Relaxed crystal structures

In3Sn2Te6 (R-3m), relaxed in r2SCAN+rVV10:
{"group": "R-3m", "cell": {"a": 4.302, "c": 64.232}, "sites": [["In", "3a", 0, 0, 0], ["In", "6c", 0, 0, 0.7245], ["Sn", "6c", 0, 0, 0.4519], ["Te", "6c", 0, 0, 0.3606], ["Te", "6c", 0, 0, 0.082], ["Te", "6c", 0, 0, 0.8099]]}

In3Ge2Te6 (R-3m), no spin, relaxed in r2SCAN+rVV10:
{"group": "R-3m", "cell": {"a": 4.218, "c": 62.922}, "sites": [["In", "3a", 0, 0, 0], ["In", "6c", 0, 0, 0.7268], ["Ge", "6c", 0, 0, 0.454], ["Te", "6c", 0, 0, 0.3617], ["Te", "6c", 0, 0, 0.0849], ["Te", "6c", 0, 0, 0.8095]]}

InSnSbTe (R3m), relaxed in r2SCAN+rVV10:
{"group": "R3m", "cell": {"a": 4.338, "c": 21.41}, "sites": [["Sn", "3a", 0, 0, 0], ["Sb", "3a", 0, 0, 0.7439], ["In", "3a", 0, 0, 0.4917], ["Te", "3a", 0, 0, 0.2417]]}

In4Bi3Te (P4mm), relaxed in r2SCAN+rVV10:
{"group": "P4mm", "cell": {"a": 7.078, "c": 4.942}, "sites": [["In", "4d", 0.2562, 0.2562, 0], ["Te", "1a", 0, 0, 0.3225], ["Bi", "1b", 0.5, 0.5, 0.3789], ["Bi", "2c", 0.5, 0, 0.6491]]}

In4SnBi2Te (P4mm), relaxed in r2SCAN+rVV10:
{"group": "P4mm", "cell": {"a": 6.994, "c": 4.863}, "sites": [["In", "4d", 0.2622, 0.2622, 0], ["Te", "1a", 0, 0, 0.3167], ["Sn", "1b", 0.5, 0.5, 0.4085], ["Bi", "2c", 0.5, 0, 0.6269]]}

In4PbBi2Te (P4mm), relaxed in r2SCAN+rVV10:
{"group": "P4mm", "cell": {"a": 7.008, "c": 4.922}, "sites": [["In", "4d", 0.2599, 0.2599, 0], ["Te", "1a", 0, 0, 0.3173], ["Pb", "1b", 0.5, 0.5, 0.423], ["Bi", "2c", 0.5, 0, 0.6275]]}

In4SnBi2Te (Cm), relaxed in r2SCAN+rVV10:
{"group": "Cm", "cell": {"a": 9.052, "b": 11.382, "c": 4.521, "beta": 94.44}, "sites": [["In", "2a", 0, 0, 0], ["In", "2a", 0.4832, 0, -0.0023], ["In", "4b", 0.1331, 0.2435, 0.729], ["Sn", "2a", 0.2338, 0, 0.5133], ["Bi", "4b", 0.395, 0.2393, 0.2058], ["Te", "2a", 0.7235, 0, 0.5732]]}

In4SnBi2Te (P-42m), relaxed in r2SCAN+rVV10:
{"group": "P-42m", "cell": {"a": 6.632, "c": 6.712}, "sites": [["Te", "1a", 0, 0, 0], ["Sn", "1d", 0.5, 0.5, 0], ["Bi", "2f", 0.5, 0, 0.5], ["In", "4n", 0.2616, 0.2616, 0.2464]]}

In4SnBi2Te (I-42m), relaxed in r2SCAN+rVV10:
{"group": "I-42m", "cell": {"a": 6.643, "c": 13.372}, "sites": [["In", "8i", 0.2403, 0.2403, 0.1233], ["Sn", "2a", 0, 0, 0], ["Bi", "4d", 0, 0.5, 0.25], ["Te", "2b", 0, 0, 0.5]]}
